Relaxed structures from a DFT study of interstitial H at the 1/2⟨110⟩ edge dislocation in Al (Fm-3m)

They can include metastable forms and reference structures, such as a clean host or a free molecule. Learned potentials proposed many of the starting structures, and made any amorphous part.

The defect in the dipole's cell (Al744H), relaxed in PBEsol with the first 502 atoms held:
745
Lattice="44.2214 0 0 0.0733 27.8419 2.4589 0 0 9.8355" pbc="T T T"
Al 5.705 1.381 0.748
Al 17.616 1.38 0.744
Al 8.663 1.494 0.717
Al 11.652 1.538 0.703
Al 14.649 1.497 0.713
Al 41.128 0.952 0.814
Al 23.516 1.069 0.798
Al 44.054 1.094 0.795
Al 2.763 1.239 0.775
Al 20.571 1.227 0.774
Al 29.549 7.71 0.784
Al 32.38 7.662 0.786
Al 35.214 7.672 0.785
Al 38.047 7.735 0.78
Al 26.724 7.805 0.781
Al 40.875 7.838 0.775
Al 23.913 7.932 0.781
Al 43.688 7.966 0.775
Al 2.254 8.104 0.787
Al 21.132 8.079 0.795
Al 18.395 8.247 0.841
Al 4.997 8.258 0.827
Al 7.69 8.405 0.917
Al 15.707 8.394 0.939
Al 10.361 8.413 1.019
Al 13.035 8.398 1.031
Al 7.086 3.719 1.524
Al 16.238 3.718 1.517
Al 10.112 3.793 1.476
Al 13.195 3.79 1.47
Al 39.597 3.172 1.621
Al 25.085 3.265 1.61
Al 42.499 3.298 1.605
Al 1.188 3.435 1.587
Al 22.164 3.411 1.589
Al 4.118 3.578 1.564
Al 19.221 3.568 1.561
Al 36.602 10.023 1.591
Al 28.193 10.083 1.593
Al 39.405 10.11 1.591
Al 25.406 10.202 1.598
Al 42.198 10.234 1.595
Al 0.751 10.38 1.605
Al 22.637 10.352 1.61
Al 3.505 10.539 1.625
Al 19.889 10.521 1.634
Al 0.529 17.454 1.637
Al 3.306 17.599 1.646
Al 20.097 17.596 1.641
Al 6.101 17.719 1.649
Al 17.312 17.719 1.646
Al 8.904 17.8 1.65
Al 11.71 17.828 1.65
Al 14.514 17.8 1.649
Al 6.241 10.697 1.658
Al 17.155 10.689 1.668
Al 8.977 10.79 1.696
Al 11.7 10.8 1.716
Al 14.421 10.78 1.704
Al 11.655 6.036 2.095
Al 8.524 6.027 2.199
Al 14.783 6.018 2.173
Al 5.454 5.922 2.335
Al 17.883 5.912 2.322
Al 32.364 5.342 2.441
Al 29.497 5.393 2.436
Al 35.23 5.352 2.439
Al 38.097 5.42 2.431
Al 26.625 5.492 2.425
Al 40.967 5.527 2.42
Al 23.745 5.62 2.411
Al 43.842 5.652 2.407
Al 2.512 5.784 2.388
Al 20.845 5.761 2.386
Al 40.745 12.508 2.413
Al 24.095 12.63 2.425
Al 43.51 12.657 2.426
Al 2.047 12.819 2.445
Al 21.346 12.799 2.448
Al 1.468 26.739 2.443
Al 22.008 26.727 2.445
Al 4.394 26.88 2.424
Al 19.069 26.879 2.423
Al 7.321 27.003 2.404
Al 16.133 27.007 2.401
Al 4.802 12.976 2.467
Al 18.598 12.964 2.473
Al 7.563 13.094 2.491
Al 10.326 13.146 2.512
Al 13.083 13.143 2.515
Al 15.841 13.085 2.497
Al 1.818 19.867 2.466
Al 4.633 19.992 2.464
Al 18.784 19.995 2.46
Al 7.463 20.091 2.46
Al 10.297 20.148 2.455
Al 13.13 20.15 2.454
Al 15.961 20.096 2.456
Al 42.76 26.595 2.463
Al 22.045 1.147 3.245
Al 1.297 1.166 3.244
Al 4.233 1.311 3.221
Al 19.095 1.305 3.219
Al 7.181 1.444 3.191
Al 16.135 1.446 3.186
Al 10.153 1.526 3.166
Al 13.155 1.528 3.164
Al 30.964 7.679 3.245
Al 33.797 7.66 3.245
Al 36.631 7.697 3.241
Al 28.135 7.753 3.241
Al 39.463 7.782 3.236
Al 25.316 7.866 3.239
Al 42.284 7.9 3.233
Al 0.865 8.034 3.237
Al 22.517 8.003 3.244
Al 42.077 14.936 3.246
Al 42.591 1.023 3.263
Al 3.632 8.179 3.261
Al 19.757 8.16 3.271
Al 6.349 8.34 3.325
Al 17.047 8.333 3.343
Al 0.611 15.098 3.266
Al 20.027 15.244 3.281
Al 3.373 15.255 3.282
Al 6.145 15.385 3.292
Al 17.263 15.379 3.293
Al 8.927 15.467 3.3
Al 11.709 15.494 3.305
Al 14.488 15.464 3.302
Al 0.233 22.114 3.297
Al 3.112 22.243 3.283
Al 20.329 22.245 3.282
Al 5.983 22.359 3.272
Al 8.851 22.444 3.263
Al 14.583 22.448 3.261
Al 17.453 22.364 3.269
Al 11.717 22.477 3.258
Al 9.027 8.428 3.433
Al 11.697 8.394 3.499
Al 14.37 8.41 3.452
Al 11.652 3.796 3.923
Al 2.65 3.506 4.036
Al 20.697 3.488 4.035
Al 17.735 3.647 4
Al 5.596 3.651 4.005
Al 8.59 3.769 3.958
Al 14.726 3.768 3.95
Al 35.199 9.999 4.049
Al 38.005 10.061 4.05
Al 38.147 3.118 4.088
Al 26.541 3.199 4.078
Al 41.047 3.233 4.072
Al 23.627 3.337 4.059
Al 43.952 3.366 4.055
Al 29.592 10.04 4.051
Al 26.798 10.138 4.054
Al 40.803 10.168 4.051
Al 24.019 10.274 4.062
Al 43.587 10.305 4.057
Al 21.261 10.434 4.079
Al 2.13 10.458 4.072
Al 4.874 10.62 4.099
Al 18.521 10.609 4.109
Al 15.787 10.747 4.146
Al 7.609 10.757 4.136
Al 43.371 17.377 4.088
Al 1.915 17.529 4.102
Al 21.483 17.522 4.095
Al 4.702 17.663 4.107
Al 18.706 17.662 4.103
Al 7.502 17.765 4.108
Al 10.307 17.821 4.109
Al 13.113 17.821 4.108
Al 15.914 17.766 4.107
Al 1.567 24.467 4.101
Al 4.472 24.598 4.084
Al 18.979 24.6 4.082
Al 7.372 24.71 4.068
Al 16.072 24.715 4.065
Al 10.271 24.779 4.057
Al 13.17 24.782 4.056
Al 10.341 10.801 4.169
Al 13.059 10.794 4.173
Al 10.096 6.039 4.586
Al 13.213 6.032 4.57
Al 6.968 5.985 4.738
Al 16.353 5.978 4.715
Al 19.376 5.836 4.822
Al 3.973 5.853 4.828
Al 11.724 27.094 4.846
Al 33.797 5.339 4.899
Al 28.062 5.438 4.89
Al 30.931 5.361 4.898
Al 36.663 5.38 4.894
Al 39.532 5.47 4.885
Al 25.187 5.554 4.878
Al 42.403 5.588 4.873
Al 1.063 5.718 4.858
Al 22.299 5.689 4.859
Al 42.129 12.58 4.878
Al 0.669 12.738 4.894
Al 22.72 12.714 4.894
Al 3.424 12.899 4.914
Al 19.973 12.884 4.919
Al 6.181 13.042 4.938
Al 17.221 13.032 4.944
Al 0.419 19.799 4.922
Al 3.223 19.931 4.925
Al 20.191 19.933 4.919
Al 6.047 20.046 4.921
Al 17.374 20.05 4.917
Al 8.88 20.126 4.916
Al 14.546 20.129 4.914
Al 11.713 20.156 4.913
Al 44.226 26.667 4.911
Al 2.931 26.811 4.892
Al 20.538 26.804 4.893
Al 5.857 26.946 4.872
Al 17.601 26.947 4.871
Al 8.787 27.05 4.854
Al 14.664 27.054 4.852
Al 8.945 13.128 4.961
Al 14.462 13.121 4.967
Al 11.705 13.151 4.976
Al 8.663 1.494 5.635
Al 11.652 1.538 5.621
Al 14.649 1.497 5.631
Al 41.128 0.952 5.732
Al 23.516 1.069 5.716
Al 44.054 1.094 5.713
Al 2.763 1.239 5.692
Al 20.571 1.227 5.692
Al 5.705 1.381 5.666
Al 17.616 1.38 5.662
Al 29.549 7.71 5.702
Al 32.38 7.662 5.704
Al 35.214 7.672 5.702
Al 38.047 7.735 5.698
Al 26.724 7.805 5.698
Al 40.875 7.838 5.693
Al 23.913 7.932 5.698
Al 43.688 7.966 5.693
Al 2.254 8.104 5.704
Al 21.132 8.079 5.712
Al 4.997 8.258 5.745
Al 43.454 15.017 5.716
Al 1.99 15.178 5.734
Al 21.405 15.164 5.73
Al 4.758 15.325 5.746
Al 18.647 15.317 5.747
Al 1.674 22.179 5.749
Al 4.548 22.304 5.736
Al 18.89 22.308 5.734
Al 7.418 22.407 5.726
Al 16.018 22.412 5.723
Al 10.284 22.468 5.719
Al 13.15 22.47 5.718
Al 18.395 8.247 5.759
Al 7.69 8.405 5.835
Al 7.536 15.433 5.756
Al 15.876 15.428 5.757
Al 10.318 15.488 5.762
Al 13.099 15.486 5.763
Al 10.361 8.413 5.937
Al 13.035 8.397 5.948
Al 15.707 8.394 5.856
Al 7.086 3.719 6.442
Al 16.238 3.718 6.435
Al 10.112 3.792 6.393
Al 13.195 3.789 6.388
Al 39.597 3.172 6.539
Al 25.085 3.265 6.528
Al 42.499 3.298 6.522
Al 1.188 3.435 6.505
Al 22.164 3.411 6.507
Al 4.118 3.578 6.481
Al 19.221 3.568 6.479
Al 36.602 10.023 6.508
Al 28.193 10.083 6.511
Al 39.405 10.11 6.509
Al 25.406 10.202 6.516
Al 42.198 10.234 6.512
Al 0.751 10.38 6.522
Al 22.637 10.352 6.528
Al 3.505 10.539 6.543
Al 20.435 24.532 6.55
Al 5.922 24.658 6.534
Al 17.525 24.662 6.532
Al 8.822 24.752 6.52
Al 11.72 24.79 6.514
Al 14.621 24.756 6.518
Al 19.889 10.521 6.552
Al 6.241 10.697 6.576
Al 17.155 10.689 6.586
Al 8.977 10.79 6.614
Al 11.7 10.8 6.634
Al 14.421 10.78 6.622
Al 0.529 17.454 6.555
Al 3.306 17.599 6.564
Al 20.097 17.596 6.559
Al 6.101 17.719 6.567
Al 17.312 17.719 6.564
Al 8.904 17.8 6.567
Al 11.71 17.828 6.567
Al 14.514 17.8 6.566
Al 0.112 24.398 6.568
Al 3.02 24.534 6.551
Al 11.655 6.036 7.013
Al 8.525 6.027 7.116
Al 14.782 6.018 7.09
Al 17.883 5.912 7.24
Al 38.097 5.42 7.349
Al 26.625 5.492 7.343
Al 40.967 5.527 7.338
Al 23.745 5.62 7.328
Al 43.842 5.652 7.325
Al 2.512 5.784 7.306
Al 20.845 5.761 7.304
Al 5.454 5.922 7.253
Al 40.745 12.508 7.331
Al 24.095 12.63 7.343
Al 43.51 12.657 7.344
Al 4.394 26.88 7.342
Al 19.069 26.879 7.341
Al 7.321 27.003 7.321
Al 16.133 27.007 7.319
Al 10.255 27.081 7.307
Al 13.195 27.084 7.307
Al 32.364 5.342 7.358
Al 29.497 5.393 7.354
Al 35.23 5.352 7.356
Al 2.047 12.819 7.362
Al 21.346 12.799 7.365
Al 4.802 12.976 7.385
Al 18.598 12.964 7.391
Al 7.563 13.094 7.408
Al 10.326 13.146 7.43
Al 13.083 13.143 7.433
Al 15.841 13.085 7.415
Al 1.818 19.867 7.383
Al 4.633 19.992 7.382
Al 18.784 19.995 7.377
Al 7.463 20.091 7.377
Al 10.297 20.148 7.373
Al 13.13 20.15 7.372
Al 15.961 20.096 7.374
Al 42.76 26.595 7.38
Al 1.468 26.739 7.361
Al 22.008 26.727 7.363
Al 4.233 1.311 8.139
Al 19.095 1.305 8.136
Al 7.181 1.444 8.108
Al 16.135 1.446 8.104
Al 10.153 1.526 8.083
Al 13.154 1.528 8.081
Al 42.591 1.023 8.18
Al 22.045 1.147 8.163
Al 1.297 1.166 8.161
Al 30.964 7.68 8.162
Al 33.797 7.66 8.162
Al 36.631 7.697 8.159
Al 28.135 7.753 8.158
Al 39.463 7.782 8.153
Al 25.316 7.866 8.156
Al 42.284 7.9 8.15
Al 0.865 8.034 8.155
Al 22.518 8.003 8.161
Al 3.632 8.179 8.178
Al 19.757 8.159 8.188
Al 6.349 8.34 8.242
Al 42.077 14.936 8.164
Al 0.611 15.098 8.184
Al 20.027 15.244 8.198
Al 3.373 15.255 8.199
Al 6.145 15.385 8.21
Al 17.263 15.379 8.211
Al 8.927 15.467 8.218
Al 11.709 15.494 8.223
Al 14.488 15.464 8.22
Al 0.233 22.114 8.215
Al 3.112 22.243 8.201
Al 20.329 22.245 8.2
Al 5.983 22.359 8.19
Al 8.851 22.444 8.18
Al 14.583 22.448 8.178
Al 17.453 22.364 8.187
Al 11.717 22.477 8.176
Al 17.047 8.334 8.26
Al 9.026 8.428 8.35
Al 11.697 8.394 8.416
Al 14.37 8.41 8.369
Al 11.652 3.796 8.841
Al 17.735 3.647 8.917
Al 5.597 3.651 8.922
Al 8.59 3.769 8.875
Al 14.726 3.768 8.867
Al 38.147 3.118 9.005
Al 26.541 3.199 8.996
Al 41.047 3.233 8.989
Al 23.627 3.337 8.976
Al 43.952 3.366 8.972
Al 2.649 3.506 8.953
Al 20.697 3.488 8.953
Al 29.592 10.04 8.968
Al 35.199 9.999 8.967
Al 26.798 10.138 8.971
Al 38.005 10.061 8.967
Al 40.803 10.168 8.969
Al 24.019 10.274 8.979
Al 43.587 10.305 8.975
Al 21.261 10.434 8.996
Al 2.13 10.458 8.99
Al 4.874 10.62 9.017
Al 18.522 10.609 9.026
Al 43.371 17.377 9.005
Al 1.915 17.529 9.019
Al 21.483 17.522 9.012
Al 4.702 17.663 9.024
Al 18.706 17.662 9.021
Al 7.502 17.765 9.025
Al 10.307 17.821 9.026
Al 13.113 17.821 9.025
Al 15.914 17.766 9.024
Al 1.567 24.467 9.018
Al 4.472 24.598 9.001
Al 18.979 24.6 8.999
Al 7.372 24.71 8.985
Al 16.072 24.715 8.983
Al 10.271 24.779 8.975
Al 13.17 24.782 8.974
Al 15.787 10.747 9.063
Al 7.609 10.757 9.053
Al 10.341 10.801 9.086
Al 13.059 10.794 9.09
Al 10.095 6.039 9.503
Al 13.213 6.032 9.488
Al 16.352 5.978 9.631
Al 19.376 5.836 9.739
Al 3.973 5.853 9.745
Al 6.968 5.985 9.654
Al 33.797 5.339 9.816
Al 28.062 5.438 9.807
Al 30.931 5.361 9.815
Al 36.663 5.38 9.811
Al 39.532 5.47 9.802
Al 25.187 5.554 9.795
Al 42.403 5.588 9.79
Al 1.063 5.718 9.775
Al 22.299 5.689 9.777
Al 42.129 12.58 9.795
Al 0.669 12.738 9.811
Al 22.72 12.714 9.812
Al 3.424 12.899 9.832
Al 19.973 12.884 9.837
Al 0.419 19.799 9.839
Al 3.223 19.932 9.842
Al 20.191 19.933 9.836
Al 6.047 20.046 9.838
Al 17.374 20.05 9.834
Al 8.88 20.126 9.833
Al 14.546 20.129 9.831
Al 11.713 20.156 9.83
Al 44.226 26.667 9.828
Al 2.931 26.811 9.81
Al 20.538 26.804 9.81
Al 5.857 26.946 9.79
Al 17.601 26.948 9.788
Al 8.787 27.05 9.771
Al 11.724 27.094 9.764
Al 14.664 27.054 9.77
Al 6.181 13.042 9.855
Al 17.221 13.032 9.861
Al 8.945 13.128 9.878
Al 14.462 13.122 9.884
Al 11.705 13.151 9.893
Al 43.454 15.017 10.633
Al 21.405 15.164 10.648
Al 7.418 22.407 10.643
Al 16.018 22.412 10.64
Al 10.284 22.468 10.636
Al 13.15 22.47 10.635
Al 1.99 15.178 10.651
Al 4.758 15.325 10.664
Al 18.647 15.317 10.664
Al 7.536 15.433 10.673
Al 15.876 15.428 10.674
Al 10.318 15.488 10.68
Al 13.099 15.486 10.681
Al 1.674 22.179 10.666
Al 4.548 22.304 10.654
Al 18.89 22.308 10.651
Al 17.525 24.662 11.449
Al 8.822 24.751 11.437
Al 11.72 24.79 11.431
Al 14.621 24.756 11.435
Al 0.112 24.398 11.485
Al 3.02 24.534 11.468
Al 20.435 24.532 11.468
Al 5.922 24.658 11.452
Al 10.255 27.081 12.225
Al 13.195 27.084 12.224
Al 32.332 0.711 0.844
Al 35.265 0.735 0.84
Al 29.398 0.789 0.832
Al 38.204 0.832 0.83
Al 26.455 0.922 0.816
Al 31.07 16.994 1.547
Al 33.797 16.976 1.537
Al 30.902 3.047 1.637
Al 33.797 3.023 1.64
Al 27.999 3.138 1.625
Al 36.695 3.073 1.633
Al 30.992 10.005 1.593
Al 33.797 9.984 1.592
Al 36.521 17.025 1.56
Al 28.341 17.108 1.576
Al 39.254 17.143 1.592
Al 25.61 17.276 1.607
Al 41.993 17.298 1.62
Al 22.864 17.443 1.629
H 32.394 21.214 1.974
Al 32.453 19.329 2.26
Al 29.789 19.395 2.316
Al 35.115 19.373 2.26
Al 32.405 12.32 2.4
Al 35.188 12.326 2.4
Al 29.625 12.372 2.403
Al 37.97 12.393 2.405
Al 26.853 12.481 2.411
Al 37.787 19.432 2.357
Al 27.105 19.553 2.403
Al 40.493 19.582 2.426
Al 24.371 19.717 2.445
Al 43.246 19.728 2.457
Al 21.593 19.865 2.459
Al 30.891 26.284 2.513
Al 33.877 26.252 2.518
Al 36.879 26.344 2.51
Al 27.904 26.425 2.492
Al 39.827 26.458 2.484
Al 24.951 26.574 2.466
Al 31.037 14.673 3.201
Al 33.797 14.651 3.195
Al 36.558 14.691 3.208
Al 28.278 14.765 3.217
Al 39.321 14.791 3.227
Al 25.526 14.911 3.238
Al 30.865 0.743 3.298
Al 33.798 0.713 3.302
Al 36.736 0.778 3.294
Al 27.926 0.852 3.283
Al 39.667 0.89 3.28
Al 24.986 0.995 3.265
Al 22.78 15.08 3.262
Al 26.131 21.965 3.334
Al 41.561 21.981 3.321
Al 23.213 22.109 3.3
Al 38.608 21.852 3.384
Al 29.173 21.816 3.454
Al 35.494 21.767 3.546
Al 32.358 21.762 3.733
Al 32.435 16.991 4.007
Al 35.152 17.008 4.005
Al 29.708 17.05 4.021
Al 37.887 17.075 4.034
Al 32.349 3.025 4.1
Al 35.246 3.039 4.096
Al 29.45 3.086 4.091
Al 32.394 9.987 4.051
Al 26.975 17.187 4.051
Al 40.621 17.22 4.066
Al 24.239 17.361 4.078
Al 39.945 24.19 4.141
Al 24.82 24.311 4.121
Al 42.878 24.328 4.118
Al 21.892 24.461 4.101
Al 30.801 24.017 4.19
Al 33.922 24 4.208
Al 36.972 24.061 4.179
Al 27.781 24.153 4.151
Al 31.117 19.395 4.723
Al 33.786 19.412 4.691
Al 36.452 19.382 4.767
Al 28.446 19.462 4.826
Al 31.015 12.338 4.861
Al 33.796 12.315 4.859
Al 28.238 12.421 4.866
Al 36.579 12.354 4.861
Al 39.359 12.446 4.868
Al 25.473 12.553 4.876
Al 39.135 19.504 4.855
Al 25.742 19.638 4.887
Al 41.865 19.655 4.905
Al 22.985 19.793 4.914
Al 26.428 26.495 4.936
Al 41.296 26.526 4.931
Al 23.478 26.65 4.913
Al 32.383 26.256 4.979
Al 35.384 26.293 4.974
Al 29.395 26.351 4.959
Al 38.354 26.394 4.955
Al 38.203 0.831 5.747
Al 26.455 0.922 5.733
Al 29.658 14.714 5.667
Al 32.416 14.655 5.655
Al 35.177 14.665 5.658
Al 37.939 14.734 5.675
Al 26.901 14.834 5.686
Al 40.698 14.862 5.696
Al 24.154 14.996 5.709
Al 21.766 22.178 5.748
Al 32.332 0.713 5.761
Al 35.266 0.737 5.758
Al 29.397 0.79 5.75
Al 27.608 21.889 5.821
Al 40.098 21.915 5.803
Al 24.662 22.038 5.772
Al 43.015 22.047 5.764
Al 37.095 21.8 5.896
Al 30.727 21.779 6.039
Al 33.95 21.763 6.106
Al 27.998 3.138 6.543
Al 30.992 10.006 6.51
Al 33.797 9.986 6.509
Al 31.074 17.02 6.467
Al 33.793 17.001 6.459
Al 36.519 17.028 6.477
Al 28.342 17.11 6.496
Al 39.253 17.144 6.51
Al 25.61 17.277 6.525
Al 41.993 17.299 6.537
Al 22.864 17.443 6.547
Al 30.901 3.047 6.556
Al 33.797 3.023 6.558
Al 36.695 3.073 6.551
Al 29.273 24.086 6.626
Al 38.467 24.126 6.617
Al 26.292 24.236 6.593
Al 41.416 24.259 6.587
Al 23.353 24.387 6.569
Al 32.354 23.988 6.667
Al 35.466 24.027 6.653
Al 32.453 19.416 7.145
Al 29.788 19.399 7.241
Al 35.119 19.369 7.185
Al 32.405 12.319 7.317
Al 35.188 12.329 7.317
Al 29.625 12.374 7.32
Al 37.971 12.393 7.323
Al 26.853 12.481 7.329
Al 37.789 19.432 7.275
Al 27.105 19.555 7.322
Al 40.493 19.582 7.344
Al 24.371 19.719 7.364
Al 43.247 19.728 7.375
Al 21.592 19.864 7.376
Al 30.886 26.293 7.429
Al 33.885 26.261 7.436
Al 36.875 26.341 7.425
Al 27.906 26.424 7.406
Al 39.827 26.459 7.4
Al 24.951 26.574 7.382
Al 31.037 14.677 8.115
Al 33.797 14.653 8.109
Al 36.559 14.691 8.125
Al 28.277 14.765 8.135
Al 39.321 14.791 8.144
Al 30.867 0.737 8.216
Al 33.796 0.709 8.22
Al 36.735 0.778 8.212
Al 27.926 0.852 8.201
Al 39.667 0.891 8.199
Al 24.986 0.995 8.184
Al 25.527 14.913 8.156
Al 22.78 15.081 8.179
Al 41.564 21.981 8.237
Al 23.209 22.109 8.216
Al 29.092 21.825 8.33
Al 38.606 21.855 8.303
Al 26.127 21.967 8.253
Al 35.576 21.772 8.422
Al 32.342 21.766 8.558
Al 29.707 17.048 8.941
Al 32.436 17.001 8.913
Al 35.156 16.999 8.925
Al 32.349 3.024 9.016
Al 35.245 3.039 9.014
Al 29.452 3.085 9.008
Al 32.394 9.987 8.969
Al 37.888 17.074 8.953
Al 26.976 17.191 8.97
Al 40.622 17.22 8.984
Al 24.24 17.362 8.996
Al 24.817 24.313 9.039
Al 42.879 24.328 9.036
Al 21.892 24.461 9.019
Al 30.785 24.023 9.097
Al 33.934 23.997 9.116
Al 36.98 24.076 9.096
Al 27.772 24.165 9.07
Al 39.947 24.191 9.059
Al 31.128 19.378 9.65
Al 33.784 19.39 9.612
Al 36.452 19.38 9.686
Al 28.452 19.468 9.742
Al 31.013 12.337 9.777
Al 33.797 12.313 9.775
Al 28.236 12.42 9.783
Al 36.581 12.352 9.779
Al 39.36 12.446 9.786
Al 25.472 12.552 9.794
Al 39.135 19.505 9.774
Al 25.745 19.639 9.806
Al 41.865 19.655 9.822
Al 22.985 19.792 9.831
Al 41.297 26.526 9.85
Al 23.478 26.651 9.832
Al 32.382 26.247 9.892
Al 35.385 26.294 9.894
Al 29.393 26.353 9.88
Al 38.357 26.398 9.872
Al 26.424 26.499 9.853
Al 29.655 14.707 10.583
Al 32.417 14.651 10.567
Al 35.179 14.658 10.574
Al 37.941 14.733 10.594
Al 26.899 14.833 10.605
Al 40.699 14.861 10.613
Al 24.153 14.996 10.627
Al 40.103 21.916 10.719
Al 24.657 22.038 10.688
Al 43.015 22.047 10.683
Al 21.766 22.178 10.666
Al 30.568 21.785 10.821
Al 37.099 21.804 10.826
Al 27.599 21.895 10.752
Al 34.086 21.781 10.899
Al 38.466 24.126 11.536
Al 26.292 24.238 11.512
Al 41.417 24.26 11.505
Al 23.351 24.388 11.488
Al 32.346 23.964 11.564
Al 35.475 24.041 11.586
Al 29.27 24.096 11.558
